Relaxed structures: Fm-3m PrH2(111) on Im-3m W(111)

4 cells of PrH2(111) on 3 of W(111), with [1-10] along [1-21]; the film is strained by −1.3% and −1.3% in the plane and +0.7% along its normal. The learned potential PET-MAD placed the film on the substrate, for up to three pairs of terminations. DFT then relaxed up to 6 Å on each side of the interface, with the rest of the substrate held and the rest of the film rigid, and the same atoms of each slab alone.

The interface (32 H, 16 Pr and 39 W atoms), relaxed in r2SCAN+rVV10:
87
Lattice="0 7.7376 0 -6.7009 -3.8688 0 0 0 38.4" pbc="T T F"
W -4.463 -0.004 7.352
W -6.696 3.865 7.352
W -2.229 3.865 7.352
W -6.694 1.286 8.082
W -2.227 1.286 8.082
W -4.461 5.154 8.082
W -6.697 -1.295 8.87
W -4.463 2.573 8.87
W -2.229 6.442 8.87
W -4.463 -0.002 9.84
W -6.697 3.867 9.84
W -2.23 3.867 9.84
W -6.698 1.288 10.755
W -2.231 1.288 10.755
W -4.464 5.157 10.755
W -6.699 -1.29 11.665
W -4.465 2.579 11.665
W -2.232 6.447 11.665
W -4.467 0 12.588
W 0 0 12.588
W -2.234 3.869 12.588
W -4.468 -2.568 13.513
W -2.224 1.286 13.513
W -0.009 5.152 13.512
W -2.235 -1.288 14.422
W -4.468 2.58 14.382
W -0.001 2.58 14.426
W -4.462 0.005 15.306
W -6.699 3.863 15.306
W -2.241 3.87 15.307
W -4.456 -2.531 16.277
W -2.203 1.255 16.277
W -0.049 5.151 16.275
W -4.47 2.579 17.04
W -2.234 -1.288 17.208
W -0.001 2.579 17.151
W -4.476 0.136 17.882
W -6.583 3.805 17.884
W -2.355 3.802 17.881
H -5.853 -3.37 19.528
H -5.33 0.493 19.524
H -2.237 2.884 19.523
Pr -4.42 -1.585 20.222
Pr -1.409 0.748 20.219
Pr -0.892 4.71 20.222
Pr -4.473 2.581 20.372
H -2.24 -1.288 21.102
H -0.007 2.58 21.066
H -3.546 0.624 21.175
H -6.631 2.755 21.174
H -3.243 4.362 21.175
H -4.474 -1.326 22.664
H -1.156 0.669 22.664
H -1.09 4.534 22.665
H -4.472 2.582 22.756
Pr -3.386 0.637 23.541
Pr -0.005 2.583 23.48
Pr -3.334 4.497 23.54
Pr 0.001 6.481 23.539
H -5.581 -3.201 24.347
H -5.613 0.646 24.347
H -2.226 2.563 24.346
H -2.239 -1.288 24.358
H -3.358 0.647 25.865
H -0.008 2.581 25.865
H -3.358 4.516 25.865
H -0.008 6.45 25.865
Pr -5.591 -3.223 26.748
Pr -2.24 -1.289 26.748
Pr -5.591 0.646 26.748
Pr -2.24 2.58 26.748
H -4.475 -1.286 27.658
H -1.125 0.648 27.658
H -4.475 2.583 27.658
H -1.125 4.517 27.658
H -5.598 -3.222 29.185
H -2.247 -1.288 29.185
H -5.598 0.647 29.185
H -2.247 2.581 29.185
Pr -4.476 -1.288 29.994
Pr -1.125 0.647 29.994
Pr -4.476 2.581 29.994
Pr -1.125 4.515 29.994
H -3.36 0.65 30.974
H -0.01 2.585 30.974
H -3.36 4.519 30.974
H -0.01 6.453 30.974

The strained slab of Fm-3m PrH2(111) alone (32 H and 16 Pr atoms), relaxed in r2SCAN+rVV10:
48
Lattice="0 7.7376 0 -6.7009 -3.8688 0 0 0 25.6" pbc="T T F"
H -5.591 -3.22 7.102
H -2.24 -1.285 7.102
H -5.591 0.649 7.102
H -2.24 2.583 7.102
Pr -4.473 -1.285 8.073
Pr -1.123 0.649 8.073
Pr -4.473 2.584 8.073
Pr -1.123 4.518 8.073
H -3.357 0.649 8.793
H -0.006 2.584 8.793
H -3.357 4.518 8.793
H -0.006 6.453 8.793
H -4.473 -1.284 10.368
H -1.122 0.65 10.368
H -4.473 2.585 10.368
H -1.122 4.519 10.368
Pr -3.355 0.651 11.208
Pr -0.005 2.585 11.208
Pr -3.356 4.52 11.208
Pr -0.005 6.454 11.208
H -5.59 -3.22 12.059
H -2.24 -1.285 12.059
H -5.59 0.649 12.059
H -2.24 2.584 12.059
H -3.356 0.651 13.571
H -0.006 2.585 13.571
H -3.356 4.519 13.571
H -0.006 6.454 13.571
Pr -5.589 -3.219 14.454
Pr -2.238 -1.285 14.454
Pr -5.589 0.649 14.454
Pr -2.238 2.584 14.454
H -4.473 -1.282 15.364
H -1.123 0.652 15.364
H -4.473 2.586 15.364
H -1.123 4.521 15.364
H -5.596 -3.219 16.891
H -2.245 -1.284 16.891
H -5.596 0.65 16.891
H -2.245 2.585 16.891
Pr -4.474 -1.284 17.7
Pr -1.123 0.65 17.7
Pr -4.474 2.585 17.7
Pr -1.123 4.519 17.7
H -3.358 0.654 18.68
H -0.008 2.588 18.68
H -3.358 4.523 18.68
H -0.008 6.457 18.68
